Relaxed surfaces of Bi4O7 (P-1)

Miller indices refer to the conventional cell with roughly a = 6.7 Å, b = 7.0 Å, c = 7.8 Å, alpha = 72.6°, beta = 88.8°, gamma = 76.9°. A slab's termination, or an adsorbate's site, needn't be the most stable one. Unless it was free, the lattice is the bulk crystal's, which may come from another functional.

A (10-2) slab (32 Bi and 56 O atoms), relaxed in r2SCAN:
88
Lattice="7.0078 0 0 -1.5604 14.8016 0 0 0 28.1533" pbc="T T F"
O 1.651 7.045 7.401
Bi -0.199 8.02 7.525
O 4.344 14.371 7.511
Bi 3.981 0.624 7.825
O 0.755 4.022 8.209
O 5.074 2.144 8.696
O -1.035 11.861 8.795
Bi 0.327 2.097 8.927
O -0.475 6.587 8.95
O 0.489 9.4 8.933
Bi 1.569 5.697 9.054
Bi 4.465 13.149 9.156
O 2.453 13.867 9.309
Bi 2.77 9.384 9.377
O 2.586 1.546 9.511
O 3.333 4.726 9.523
O 4.881 8.802 9.78
O 2.592 7.353 10.027
O 3.837 11.54 10.388
Bi 3.923 2.933 10.527
Bi -0.754 10.268 10.506
O 5.177 14.458 10.521
Bi 5.127 6.802 10.805
O -0.204 2.62 10.903
Bi 0.778 14.235 10.931
O 0.796 5.522 11.009
O 2.127 9.686 11.406
O -0.488 8.139 11.829
O 1.287 12.393 11.954
O 3.681 0.608 12.111
O 2.338 3.057 12.315
Bi 1.61 7.47 12.336
Bi 0.458 3.979 12.39
Bi 3.047 11.402 12.361
O 5.521 4.643 12.548
Bi 6.016 0.361 12.562
O 4.741 10.342 12.824
O 4.025 7.268 12.868
O -0.369 14.671 12.957
O 4.013 13.122 13.185
O 1.198 5.432 13.707
Bi 2.448 1.341 13.864
O 0.258 2.469 13.902
Bi 5.302 8.556 13.997
Bi 4.064 5.091 14.156
O 2.099 11.177 14.251
Bi -0.091 12.306 14.29
O 1.16 8.215 14.447
O 5.352 0.525 14.969
O 1.166 13.778 15.196
O 4.624 3.305 15.33
O 5.34 6.378 15.286
O 3.844 9.004 15.605
Bi 3.35 13.286 15.591
Bi 6.318 2.245 15.792
Bi 0.748 6.177 15.817
Bi 1.9 9.668 15.763
O 0.019 10.59 15.838
O -1.323 13.039 16.043
O 1.07 1.254 16.2
O 2.845 5.508 16.325
O 0.23 3.96 16.747
O 1.561 8.125 17.144
Bi 0.019 14.214 17.222
Bi 4.238 6.845 17.348
O 2.562 11.026 17.25
Bi 3.111 3.379 17.647
Bi 5.442 10.713 17.626
O 2.628 13.991 17.632
O 5.528 2.107 17.766
O -0.235 6.293 18.126
O 4.485 4.844 18.373
O 6.032 8.921 18.631
O -0.228 12.101 18.643
Bi -0.413 4.263 18.777
O 5.352 14.581 18.845
Bi 4.9 0.498 18.998
Bi 0.788 7.95 19.1
O 1.869 4.247 19.22
O 2.833 7.06 19.204
Bi 2.03 11.55 19.226
O 3.393 1.786 19.358
O 4.291 11.503 19.458
O 1.603 9.625 19.945
Bi 5.384 13.023 20.328
Bi 2.556 5.627 20.629
O 3.461 14.078 20.643
O 0.706 6.602 20.752

A (10-2) slab (48 Bi and 84 O atoms), relaxed in r2SCAN:
132
Lattice="7.0078 0 0 -1.5604 14.8016 0 0 0 34.7854" pbc="T T F"
O 1.709 7.032 7.429
Bi -0.134 8.018 7.497
O 4.299 14.325 7.496
Bi 3.976 0.624 7.857
O 0.784 4.009 8.227
O 5.074 2.132 8.72
O -1.048 11.826 8.767
Bi 0.319 2.081 8.938
O -0.465 6.583 8.909
O 0.514 9.397 8.926
Bi 1.568 5.686 9.088
Bi 4.478 13.132 9.156
Bi 2.8 9.361 9.394
O 2.47 13.882 9.366
O 2.574 1.524 9.57
O 3.321 4.721 9.607
O 4.899 8.782 9.793
O 2.579 7.342 10.062
O 3.843 11.521 10.398
Bi -0.731 10.249 10.499
O 5.239 14.473 10.458
Bi 3.895 2.927 10.602
Bi 5.206 6.781 10.811
O -0.181 2.599 10.918
Bi 0.794 14.226 10.927
O 0.703 5.524 11.022
O 2.168 9.658 11.437
O -0.418 8.163 11.789
O 1.302 12.38 11.969
O 3.632 0.587 12.188
Bi 1.647 7.498 12.348
O 2.377 3.156 12.354
Bi 0.454 3.955 12.409
Bi 3.075 11.394 12.382
Bi 6.031 0.352 12.555
O 5.485 4.602 12.565
O 4.776 10.316 12.848
O 4.096 7.268 12.857
O -0.409 14.577 13.041
O 4.102 13.082 13.118
O 0.202 2.38 13.838
O 1.073 5.418 13.773
Bi 2.481 1.207 13.979
Bi 5.339 8.568 13.998
Bi 3.992 5.055 14.077
Bi -0.063 12.43 14.225
O 2.127 11.201 14.263
O 1.218 8.287 14.398
O 5.346 0.534 14.881
O 1.245 13.896 15.084
O 4.502 3.279 15.235
O 5.177 6.282 15.432
O 3.91 8.957 15.623
Bi 3.368 13.305 15.626
Bi 6.254 2.267 15.735
Bi 1.945 9.663 15.747
Bi 0.567 6.043 15.845
O 0.01 10.518 15.844
O -1.256 13.046 16.067
O 0.974 1.232 16.293
O 2.676 5.42 16.414
O 0.239 3.965 16.498
O 2.595 11.071 17.127
O 1.753 8.114 17.189
Bi 4.054 6.819 17.307
Bi 5.505 10.768 17.415
Bi -0.025 14.258 17.37
Bi 2.985 3.405 17.478
O 5.287 2.111 17.596
O 2.885 13.955 17.658
O -0.207 6.26 18.287
O 4.364 4.805 18.372
O -0.942 8.992 18.492
O -0.272 11.98 18.719
Bi 6.472 4.182 18.94
O 5.47 14.508 18.941
Bi 5.094 0.561 19.039
Bi 0.786 7.957 19.05
O 3.13 1.268 19.162
Bi 2.111 11.721 19.16
O 1.863 3.943 19.353
O 2.538 6.945 19.551
O 4.234 11.131 19.702
O 1.694 9.691 19.904
O 5.822 1.937 20.387
O 3.353 13.825 20.523
Bi 5.543 12.596 20.561
Bi 3.048 5.169 20.708
Bi 1.7 1.657 20.787
Bi 4.559 9.018 20.807
O -0.17 7.845 20.947
O 5.966 4.807 21.013
O 5.889 10.449 21.745
O 1.378 11.944 21.668
O 2.943 2.957 21.929
O 0.704 14.71 21.937
O 1.554 5.622 22.22
Bi 1.009 9.873 22.23
Bi 5.392 2.727 22.438
Bi -0.422 6.27 22.376
O 4.663 7.068 22.431
Bi 2.404 13.632 22.403
O 3.407 9.637 22.597
O 4.177 12.647 22.817
O 0.449 2.061 22.997
O 4.871 0.567 23.348
O 6.337 4.701 23.764
O 0.213 7.625 23.867
Bi 4.686 10.8 23.858
Bi 1.834 3.444 23.975
Bi 3.145 7.298 24.183
O 0.24 10.554 24.327
Bi -0.798 14.778 24.286
O 1.637 13.505 24.388
O 4.461 2.882 24.724
O 2.141 1.443 24.992
O 3.718 5.503 25.178
O 4.465 8.701 25.215
Bi 4.239 0.863 25.392
O 3.01 11.144 25.42
Bi 1.002 11.895 25.63
Bi 5.472 4.538 25.697
Bi -0.287 8.143 25.848
O 6.526 0.827 25.859
O 0.497 3.641 25.876
O -0.481 13.2 26.018
O 1.966 8.092 26.065
O 6.255 6.215 26.558
Bi 3.064 9.6 26.928
Bi 0.166 2.207 27.288
O 1.181 10.702 27.29
O 5.331 3.193 27.357

A (011) slab (16 Bi and 28 O atoms), relaxed in r2SCAN with the first 17 atoms held:
44
Lattice="6.768 0 0 1.4524 8.6897 0 0 0 25.978" pbc="T T F"
O 3.699 1.402 11.146
O 5.393 4.009 11.071
Bi 1.698 0.914 11.243
O 6.465 0.426 11.339
O 6.224 6.509 11.414
Bi 7.328 4.543 11.861
O 3.806 7.876 12.322
Bi 6.478 8.286 12.793
O 1.519 2.211 12.899
O 3.462 5.227 13.079
Bi 4.249 3.246 13.404
O 1.194 6.895 13.632
O 6.224 4.091 13.778
Bi 3.233 7.012 14.167
O 5.557 1.243 14.556
O 5.271 7.129 14.701
Bi 0.763 2.088 14.93
O 6.706 3.085 7.654
Bi 4.386 8.39 7.771
O 2.946 1.893 8.034
O 4.91 0.249 8.196
Bi 1.677 3.492 8.524
O 3.651 4.169 8.938
O 5.315 6.618 8.851
Bi 4.939 2.37 9.25
O 1.265 5.289 9.493
Bi 7.276 7.35 9.491
O 3.176 8.359 9.516
O 1.067 2.704 10.327
Bi 4.179 5.786 10.486
O 1.509 0.028 15.391
O 3.522 3.072 15.53
Bi 6.722 5.774 15.518
O 2.74 6.086 15.998
Bi 4.527 0.896 16.448
O 7.139 7.581 16.899
O 1.156 3.804 17.049
O 5.297 4.828 17.098
Bi 3.173 4.291 17.237
O 6.326 1.624 17.265
Bi 2.374 7.669 17.491
O 4.037 2.738 18.297
Bi 6.222 3.399 18.4
O 2.716 5.787 18.576

A (-121) slab (32 Bi and 56 O atoms), relaxed in r2SCAN with the first 33 atoms held:
88
Lattice="10.4464 0 0 -1.1427 11.9071 0 0 0 25.3898" pbc="T T F"
O 3.217 0.376 10.699
Bi 3.348 7.666 10.792
O 4.623 3.049 10.884
Bi 5.723 1.175 11.055
O 4.942 6.326 11.137
O 6.161 10.593 11.354
O -0.661 7.183 11.465
Bi 7.087 6.522 11.588
O -0.45 10.276 11.719
Bi 8.536 11.861 11.788
O 7.41 2.239 11.873
O 8.921 4.554 12.132
Bi 0.371 5.545 12.174
O 2.267 6.536 12.217
O 3.777 8.851 12.475
O 1.191 0.814 12.629
Bi 1.509 11.136 12.56
Bi 4.1 4.568 12.761
O 1.402 3.907 12.883
O 5.026 0.496 12.995
O 6.245 4.764 13.211
Bi 5.464 9.915 13.293
O 6.565 8.041 13.465
Bi 7.839 3.424 13.557
O 7.971 10.714 13.649
Bi 9.071 8.841 13.821
O 9.433 2.085 13.903
O 0.206 6.352 14.119
O 3.83 2.942 14.231
Bi 1.132 2.281 14.353
O 4.041 6.034 14.484
Bi 2.58 7.62 14.553
O 0.312 9.904 14.639
Bi 6.597 0.518 7.249
O 6.33 10.373 7.332
O 8.626 1.447 7.602
O 3.33 11.767 7.726
O 9.191 4.435 7.788
Bi 10.343 0.153 7.923
Bi 8.126 6.266 8.004
Bi 1.13 5.37 8.343
O 6.299 2.735 8.453
O -0.388 6.934 8.521
O 0.574 10.524 8.492
O 2.849 3.391 8.706
Bi 4.84 4.178 9.089
Bi 8.397 3.018 9.183
O 2.717 6.595 9.16
Bi 2.454 10.752 9.2
O 6.848 0.137 9.26
O 0.357 1.547 9.405
Bi 6.336 10.008 9.363
O 4.199 9.349 9.507
O 8.35 10.847 9.457
O 7.311 5.262 9.656
O 7.242 8.15 9.696
Bi -0.48 8.882 9.952
O 0.714 4.549 10.231
Bi 1.941 2.531 10.45
O 1.745 9.125 10.468
O 2.91 0.263 14.674
Bi 4.844 1.18 14.93
O 6.689 2.367 15.064
O 8.31 4.572 15.353
O 4.526 8.54 15.394
O 4.992 11.473 15.549
Bi 8.595 0.297 15.647
Bi 6.196 7.074 15.652
O 8.489 8.253 15.845
O 0.364 0.765 16.156
O 0.69 3.791 16.177
Bi 3.509 4.709 16.24
Bi -0.196 5.767 16.176
O 2.083 6.344 16.304
Bi 0.829 11.062 16.319
O 2.479 9.844 16.468
O 5.311 5.381 16.934
O 4.247 1.148 17.091
Bi 7.341 3.684 17.081
Bi 4.581 9.956 17.063
O 2.89 1.07 17.249
O 8.561 1.883 17.194
O 7.192 10.783 17.204
O 6.159 8.274 17.424
O -0.31 10.191 17.729
Bi 0.02 2.561 17.79
Bi 8.228 9.101 17.788
O 9.196 4.328 17.996

A (-112) slab (32 Bi and 56 O atoms), relaxed in r2SCAN with the first 38 atoms held:
88
Lattice="10.1865 0 0 -1.3844 10.718 0 0 0 26.2133" pbc="T T F"
O 6.134 0.648 10.645
O 9.223 1.8 10.997
O 7.16 9.508 11.021
O 0.157 6.296 11.126
Bi 7.261 2.711 11.405
Bi 0 0 11.531
Bi 0.711 4.248 11.517
Bi 4.401 5.359 11.531
Bi 8.091 6.47 11.546
Bi 5.059 9.382 11.491
Bi 3.743 1.336 11.572
Bi 1.541 8.007 11.658
O 8.645 4.422 11.937
O 1.642 1.21 12.042
O -0.42 8.918 12.066
O 2.669 10.07 12.418
O 2.585 5.661 12.623
O 5.602 6.702 12.634
O 5.029 3.768 12.682
O 7.305 2.112 13.531
O 9.748 0.219 13.59
O 5.348 9.896 13.579
O 8.281 6.528 13.795
O 1.183 7.68 14.148
O 0.505 4.669 14.171
O 3.689 1.458 14.276
Bi 8.591 4.544 14.642
Bi -0.778 8.591 14.556
Bi 7.933 0.521 14.682
Bi 1.436 1.632 14.697
Bi 2.147 5.88 14.682
Bi 5.89 7.216 14.722
Bi 2.859 10.128 14.667
Bi 5.073 3.169 14.808
O 0.606 10.302 15.088
O 3.111 4.08 15.216
O 3.79 7.09 15.192
O 6.2 5.232 15.568
O -0.328 8.682 7.375
O 2.755 9.863 7.395
O 1.466 1.208 7.466
O 5.919 6.845 7.846
O 4.95 4.062 7.989
O 2.321 5.755 7.992
O 8.118 0.345 8.058
Bi 3.853 7.447 8.176
Bi 0.874 10.199 8.188
Bi 2.775 3.751 8.397
Bi 0.207 6.774 8.378
Bi 5.659 0.494 8.454
Bi 6.668 5.011 8.512
Bi 9.666 1.955 8.573
Bi 7.285 9.162 8.658
O 7.744 3.27 8.753
O 5.037 9.251 8.975
O 8.301 6.253 9.094
O 0.683 3.781 9.377
O 1.215 8.38 9.473
O -0.996 10.566 9.488
O 3.534 0.56 9.569
O 3.839 6.964 10.289
O 3.213 3.978 10.493
O 6.257 5.089 10.548
O 6.077 0.791 15.665
O 9.121 1.902 15.72
O 7.11 9.634 15.924
O 8.8 5.32 16.645
O 1.759 6.032 16.725
O -0.452 8.218 16.741
O 1.464 2.099 16.837
O 2.649 10.345 17.119
O 5.912 7.347 17.239
O 4.59 2.61 17.461
Bi 2.668 3.925 17.64
Bi 3.665 7.436 17.555
Bi 5.666 0.869 17.702
Bi 9.559 2.129 17.816
Bi 6.675 5.386 17.759
Bi 0.556 9.824 17.836
Bi -0.112 6.399 18.025
Bi 7.096 9.151 18.038
O 10.013 0.125 18.221
O 7.384 1.818 18.225
O 4.216 5.535 18.156
O 5.03 9.753 18.367
O 0.681 4.672 18.747
O 8.195 6.735 18.818
O 1.091 7.916 18.839

A (112) slab (32 Bi and 56 O atoms), relaxed in r2SCAN:
88
Lattice="8.5462 0 0 1.3905 11.8807 0 0 0 29.8197" pbc="T T F"
O 3.243 9.814 7.346
Bi 1.61 8.725 7.859
O 6.398 10.148 8.285
Bi 4.538 11.254 8.322
O 7.35 0.467 8.598
O 2.815 7.337 8.947
O 9.41 9.666 9.6
Bi 7.669 10.984 9.706
O 8.972 5.997 9.838
Bi 4.951 7.909 9.771
O 2.194 3.436 9.945
Bi 2.387 5.428 9.898
O 4.622 0.451 9.989
Bi 8.358 1.796 9.976
O 4.091 10.055 9.97
O 4.465 5.632 10.074
O 1.49 0.585 10.293
O 6.639 6.913 10.908
O 7.349 0.296 11.229
O 7.106 9.681 11.228
Bi 3.519 1.555 11.436
Bi 6.241 4.927 11.423
Bi 2.682 10.617 11.464
Bi 8.603 7.44 11.563
O 4.244 8.215 11.774
O 2.213 5.98 11.903
O 8.105 2.639 12.349
O 4.373 11.617 12.485
O 5.252 1.999 12.827
O 8.003 5.645 12.795
O 5.066 5.415 13.078
Bi 6.061 9.814 13.14
Bi 7.08 1.022 13.231
Bi 1.059 4.071 13.222
Bi 3.555 6.889 13.246
O 2.072 8.307 13.493
O 0.316 0.053 13.645
O 7.534 8.264 13.718
O 2.622 2.337 13.928
O 7.436 11.266 13.969
O 2.726 5.471 14.589
O 4.84 7.712 14.699
Bi 2.14 0.414 14.821
Bi 4.503 3.11 14.856
Bi 7.072 6.565 14.963
Bi 9.435 9.261 14.998
O 6.735 1.963 15.12
O 8.849 4.204 15.231
O 8.953 7.337 15.891
O 5.53 10.29 15.85
O 4.041 1.411 16.102
O 2.713 9.622 16.175
O 0.957 1.368 16.326
Bi 8.02 2.786 16.574
Bi 1.97 5.604 16.597
Bi 4.494 8.652 16.589
O 6.508 4.26 16.742
Bi 6.904 11.742 16.68
O 3.572 4.03 17.025
O 6.323 7.675 16.992
O 8.592 9.939 17.334
O 3.469 7.036 17.471
O 0.815 3.695 17.916
O 7.331 1.459 18.046
Bi 2.972 2.235 18.256
Bi 5.334 4.748 18.397
Bi 8.056 8.12 18.384
Bi 1.737 10.939 18.356
O 4.226 9.378 18.591
O 5.86 11.874 18.592
O 4.936 2.762 18.912
O 1.539 9.09 19.526
O 7.109 4.043 19.746
Bi 3.217 7.879 19.844
O 6.953 9.224 19.83
O 8.875 11.501 19.85
Bi 0.642 4.246 19.922
O 0.835 6.239 19.875
Bi 6.624 1.766 20.049
O 2.603 3.678 19.981
Bi 5.296 10.572 20.113
O 2.165 0.009 20.22
O 8.76 2.338 20.873
O 4.225 9.208 21.222
Bi 8.428 10.302 21.498
O 6.567 11.408 21.535
Bi 1.418 0.95 21.961
O 9.722 11.741 22.473

A (112) slab (48 Bi and 84 O atoms), relaxed in r2SCAN:
132
Lattice="8.5462 0 0 1.3905 11.8807 0 0 0 36.595" pbc="T T F"
O 3.26 9.833 7.363
Bi 1.626 8.742 7.857
O 6.403 10.182 8.278
Bi 4.542 11.286 8.342
O 7.342 0.494 8.598
O 2.824 7.342 8.941
O 9.432 9.685 9.597
Bi 7.68 11 9.701
O 8.967 6.011 9.827
Bi 4.952 7.921 9.774
O 2.196 3.45 9.931
Bi 2.38 5.441 9.899
O 4.63 0.461 10.023
Bi 8.382 1.814 9.976
O 4.109 10.069 9.987
O 4.462 5.634 10.092
O 1.507 0.588 10.257
O 6.632 6.905 10.915
O 7.405 0.273 11.23
O 7.093 9.664 11.184
Bi 6.206 4.928 11.44
Bi 2.674 10.642 11.446
Bi 3.547 1.583 11.466
Bi 8.59 7.455 11.549
O 4.218 8.217 11.767
O 2.198 6 11.902
O 8.15 2.62 12.324
O 4.344 11.659 12.512
O 5.285 2.039 12.778
O 8.007 5.66 12.828
O 5.077 5.468 13.11
Bi 6.028 9.827 13.093
Bi 7.08 1.042 13.211
Bi 1.072 4.089 13.256
Bi 3.522 6.916 13.258
O 2.064 8.375 13.5
O 0.299 0.066 13.742
O 7.5 8.275 13.661
O 7.429 11.263 13.882
O 2.66 2.355 14.005
O 2.662 5.508 14.569
O 4.828 7.784 14.66
Bi 2.134 0.425 14.846
Bi 7.019 6.583 14.871
Bi 4.482 3.172 14.98
Bi 9.406 9.318 14.976
O 6.754 1.905 15.123
O 8.802 4.164 15.237
O 5.485 10.311 15.828
O 8.882 7.392 15.856
O 2.639 9.705 16.22
O 4.092 1.48 16.292
O 1.071 1.443 16.444
Bi 8 2.748 16.614
Bi 1.844 5.637 16.609
Bi 4.443 8.694 16.579
Bi 7.003 11.728 16.612
O 6.441 4.124 16.779
O 3.377 3.997 16.9
O 6.267 7.694 17.001
O 3.417 7.032 17.269
O 8.574 9.983 17.414
O 7.184 1.344 17.96
O 0.69 3.645 18.066
Bi 2.945 2.313 18.161
Bi 5.315 5.071 18.33
Bi 8.037 8.074 18.265
Bi 1.86 10.832 18.434
O 4.116 9.5 18.529
O 6.168 11.801 18.635
O 4.778 3.161 19.181
O 1.389 6.113 19.326
O 7.084 5.451 19.594
O 1.429 9.148 19.695
O 6.911 9.021 19.816
Bi 6.349 1.417 19.983
Bi 8.909 4.451 20.016
Bi 2.962 7.508 19.986
Bi 5.352 10.397 19.981
O 3.735 11.702 20.151
O 9.26 11.665 20.303
O 2.167 3.44 20.375
O 4.47 5.753 20.739
O 7.867 2.834 20.767
O 4.55 8.981 21.358
O 6.598 11.24 21.472
Bi 3.946 3.827 21.619
Bi 8.869 9.973 21.615
Bi 1.281 0.839 21.749
Bi 6.333 6.562 21.724
O 8.524 5.361 21.935
O 2.144 7.637 22.026
O 2.146 10.79 22.59
O 5.923 1.882 22.713
O 3.116 1.199 22.853
O 5.852 4.87 22.934
O 2.742 4.77 23.095
Bi 1.283 6.229 23.337
Bi 3.734 9.056 23.339
Bi 4.882 0.222 23.384
Bi 7.324 3.318 23.502
O 8.275 7.677 23.485
O 5.345 7.485 23.767
O 8.067 11.106 23.817
O 0.461 1.486 24.083
O 5.202 10.525 24.271
O 2.608 7.145 24.693
O 0.588 4.928 24.828
Bi 4.762 5.69 25.046
Bi 2.132 2.503 25.149
Bi 9.805 11.562 25.129
Bi 7.146 8.217 25.155
O 4.556 0.991 25.365
O 6.259 3.481 25.411
O 6.72 6.24 25.68
O 1.908 0.676 26.338
O 8.89 7.51 26.503
O 7.331 0.803 26.572
O 0.697 3.076 26.608
Bi 4.97 11.331 26.619
Bi 2.426 7.704 26.696
O 2.609 9.695 26.664
Bi 8.4 5.224 26.821
O 4.385 7.134 26.768
Bi 5.672 2.145 26.894
O 3.92 3.46 26.998
O 1.982 5.803 27.654
O 4.62 0.77 27.997
Bi 0.264 1.859 28.253
O 6.949 2.963 28.317
Bi 3.18 4.403 28.738
O 1.546 3.312 29.232

A (014) slab (48 Bi and 84 O atoms), relaxed in r2SCAN with the first 50 atoms held:
132
Lattice="6.768 0 0 -0.4667 26.0149 0 0 0 26.2657" pbc="T T F"
O 6.702 2.169 11.137
O 5.315 13.42 11.137
O 3.494 11.049 11.189
O 4.427 25.685 11.221
O 1.072 17.18 11.267
O 1.858 21.827 11.277
Bi 0.164 0.117 11.537
O 2.353 6.044 11.546
Bi 0.763 9.945 11.514
Bi 3.315 13.125 11.537
Bi 1.604 19.585 11.457
O 4.276 20.205 11.528
Bi 3.793 22.754 11.5
Bi 2.836 3.495 11.575
Bi 5.025 6.665 11.617
Bi 5.866 16.305 11.56
O 4.771 4.422 11.797
O 5.557 9.07 11.808
O 2.202 0.564 11.853
O 1.314 12.83 11.937
O 3.135 15.2 11.885
O -0.073 24.08 11.938
O 1.551 8.702 13.09
O 5.11 17.582 13.143
O 0.164 19.953 13.091
O 3.941 2.345 13.231
O 6.51 6.204 13.175
O 2.688 23.713 13.22
Bi 3.687 0.103 13.411
O 6.359 0.723 13.482
Bi 5.876 3.273 13.453
Bi 1.78 6.65 13.491
Bi 4.453 10.028 13.528
O 3.969 12.577 13.5
Bi 2.38 16.478 13.468
Bi 4.931 19.658 13.491
Bi 0.714 22.838 13.514
Bi -0.127 13.198 13.571
O 3.819 7.097 13.807
O 6.388 10.955 13.751
O 0.405 15.603 13.761
O 4.751 21.733 13.839
O 2.01 4.598 13.891
O 2.93 19.363 13.891
O 2.247 0.471 15.044
O 3.167 15.235 15.044
O 1.358 12.737 15.129
O -0.041 24.115 15.096
O 4.771 4.231 15.174
O 5.557 8.878 15.184
O 5.833 18.806 7.506
O 1.102 7.232 7.615
Bi 0.152 0.143 7.676
Bi 2.892 3.328 7.731
O 4.875 4.354 7.722
Bi 5.423 6.525 7.744
Bi 3.393 12.965 7.653
O 5.502 8.776 7.794
O 1.105 17.14 7.784
Bi 1.154 19.484 7.843
Bi 3.599 23.003 7.806
Bi 0.697 9.435 7.923
O 5.362 13.405 7.936
Bi 5.837 16.659 7.935
O 1.861 1.452 8.004
O 4.331 25.032 7.98
O 3.281 10.979 8.129
O 1.641 21.937 8.071
O 5.578 1.528 8.366
O 1.688 4.515 9.042
O 3.772 6.863 9.155
O 4.775 22.117 9.258
Bi 5.93 3.344 9.447
O 2.526 18.691 9.353
Bi 4.755 19.713 9.393
Bi 3.615 0.104 9.467
Bi 1.755 6.537 9.478
O 6.304 10.685 9.472
O 2.748 13.654 9.516
O 0.177 15.344 9.451
O 0.203 25.375 9.549
Bi 4.31 9.749 9.555
Bi -0.047 13.12 9.565
Bi 2.171 16.41 9.58
O 3.776 2.809 9.702
O 6.394 6.32 9.744
Bi 0.619 22.863 9.729
O 2.632 23.864 9.679
O 5.169 17.469 9.84
O 0.196 20.051 9.758
O 1.45 8.648 9.863
Bi 0.783 9.736 15.251
O 5.712 19.114 15.332
O 1.099 7.256 15.392
O 2.01 21.801 15.426
Bi 0.16 0.239 15.469
Bi 3.386 13.073 15.514
O 1.302 17.623 15.531
Bi 3.913 22.895 15.485
Bi 4.974 6.85 15.645
Bi 6.12 16.64 15.596
Bi 2.439 3.596 15.745
O 5.445 13.55 15.736
Bi 1.764 19.681 15.68
O -0.024 2.271 15.83
O 4.463 25.709 15.802
O 3.662 11.043 15.918
O 0.732 4.775 16.829
O 3.455 7.899 16.826
O -0.134 10.812 16.882
O 0.519 15.44 16.938
O 3.843 2.315 17.033
O 3.305 5.215 16.975
O 3.23 19.127 16.971
O 4.807 21.668 17.049
O 2.565 23.93 17.029
Bi 5.607 3.588 17.083
Bi 2.521 15.916 17.075
Bi 0.588 23.401 17.11
Bi 3.357 0.219 17.158
Bi 5.252 19.674 17.239
O 0.532 20.364 17.194
Bi 1.822 6.648 17.254
O 2.864 13.85 17.347
O 0.327 25.571 17.33
Bi -0.061 12.982 17.379
Bi 4.702 10.324 17.651
O 5.703 17.808 17.767
O 0.476 7.64 18.241
O 4.987 12.226 18.396
O 6.165 1.917 18.877
O 5.332 0.972 18.964

A (014) slab (48 Bi and 84 O atoms), relaxed in r2SCAN with the first 50 atoms held:
132
Lattice="6.768 0 0 -0.4667 26.0149 0 0 0 26.2657" pbc="T T F"
O 6.702 2.169 11.137
O 5.315 13.42 11.137
O 3.494 11.049 11.189
O 4.427 25.685 11.221
O 1.072 17.18 11.267
O 1.858 21.827 11.277
Bi 0.164 0.117 11.537
O 2.353 6.044 11.546
Bi 0.763 9.945 11.514
Bi 3.315 13.125 11.537
Bi 1.604 19.585 11.457
O 4.276 20.205 11.528
Bi 3.793 22.754 11.5
Bi 2.836 3.495 11.575
Bi 5.025 6.665 11.617
Bi 5.866 16.305 11.56
O 4.771 4.422 11.797
O 5.557 9.07 11.808
O 2.202 0.564 11.853
O 1.314 12.83 11.937
O 3.135 15.2 11.885
O -0.073 24.08 11.938
O 1.551 8.702 13.09
O 5.11 17.582 13.143
O 0.164 19.953 13.091
O 3.941 2.345 13.231
O 6.51 6.204 13.175
O 2.688 23.713 13.22
Bi 3.687 0.103 13.411
O 6.359 0.723 13.482
Bi 5.876 3.273 13.453
Bi 1.78 6.65 13.491
Bi 4.453 10.028 13.528
O 3.969 12.577 13.5
Bi 2.38 16.478 13.468
Bi 4.931 19.658 13.491
Bi 0.714 22.838 13.514
Bi -0.127 13.198 13.571
O 3.819 7.097 13.807
O 6.388 10.955 13.751
O 0.405 15.603 13.761
O 4.751 21.733 13.839
O 2.01 4.598 13.891
O 2.93 19.363 13.891
O 2.247 0.471 15.044
O 3.167 15.235 15.044
O 1.358 12.737 15.129
O -0.041 24.115 15.096
O 4.771 4.231 15.174
O 5.557 8.878 15.184
O 5.831 18.806 7.508
O 1.102 7.233 7.614
Bi 0.152 0.143 7.676
Bi 2.895 3.326 7.731
O 4.879 4.353 7.722
Bi 5.424 6.525 7.743
Bi 3.393 12.967 7.653
O 5.504 8.775 7.796
O 1.106 17.143 7.785
Bi 1.153 19.483 7.843
Bi 3.596 23.002 7.805
Bi 0.698 9.434 7.922
O 5.362 13.41 7.938
Bi 5.838 16.656 7.936
O 1.855 1.453 8.009
O 4.327 25.03 7.98
O 3.281 10.981 8.129
O 1.637 21.945 8.068
O 5.575 1.525 8.369
O 1.688 4.516 9.033
O 3.772 6.862 9.152
O 4.77 22.113 9.259
Bi 5.931 3.344 9.447
O 2.528 18.694 9.354
Bi 4.755 19.711 9.393
Bi 3.616 0.105 9.468
Bi 1.756 6.537 9.477
O 6.302 10.689 9.47
O 2.748 13.658 9.516
O 0.179 15.345 9.451
O 0.2 25.37 9.549
Bi 4.31 9.75 9.556
Bi -0.048 13.116 9.565
Bi 2.172 16.407 9.582
O 3.777 2.809 9.7
O 6.395 6.317 9.741
Bi 0.618 22.867 9.73
O 2.632 23.864 9.684
O 5.167 17.467 9.84
O 0.197 20.049 9.759
O 1.449 8.648 9.861
Bi 0.787 9.727 15.25
O 5.71 19.119 15.332
O 1.105 7.277 15.385
O 2.008 21.815 15.439
Bi 0.154 0.244 15.474
Bi 3.384 13.068 15.515
O 1.303 17.628 15.532
Bi 3.922 22.899 15.478
Bi 4.979 6.839 15.641
Bi 6.124 16.637 15.598
O 5.442 13.547 15.738
Bi 1.762 19.685 15.68
Bi 2.393 3.601 15.756
O 4.461 25.682 15.797
O -0.026 2.255 15.897
O 3.663 11.038 15.911
O 0.74 4.807 16.773
O 3.46 7.888 16.814
O -0.132 10.807 16.883
O 0.522 15.441 16.938
O 3.323 5.202 16.986
O 3.229 19.145 16.975
O 4.819 21.678 17.044
Bi 3.334 0.195 17.141
O 3.828 2.263 17.051
Bi 5.547 3.612 17.095
Bi 2.525 15.91 17.076
Bi 0.593 23.385 17.104
O 2.576 23.931 17.053
Bi 1.825 6.633 17.244
Bi 5.252 19.68 17.239
O 0.532 20.373 17.194
O 2.866 13.848 17.348
O 0.357 25.568 17.33
Bi -0.073 12.969 17.385
Bi 4.702 10.304 17.638
O 5.701 17.815 17.769
O 0.498 7.639 18.245
O 4.976 12.209 18.391
O 5.07 0.22 18.975
O 5.684 1.314 19.033
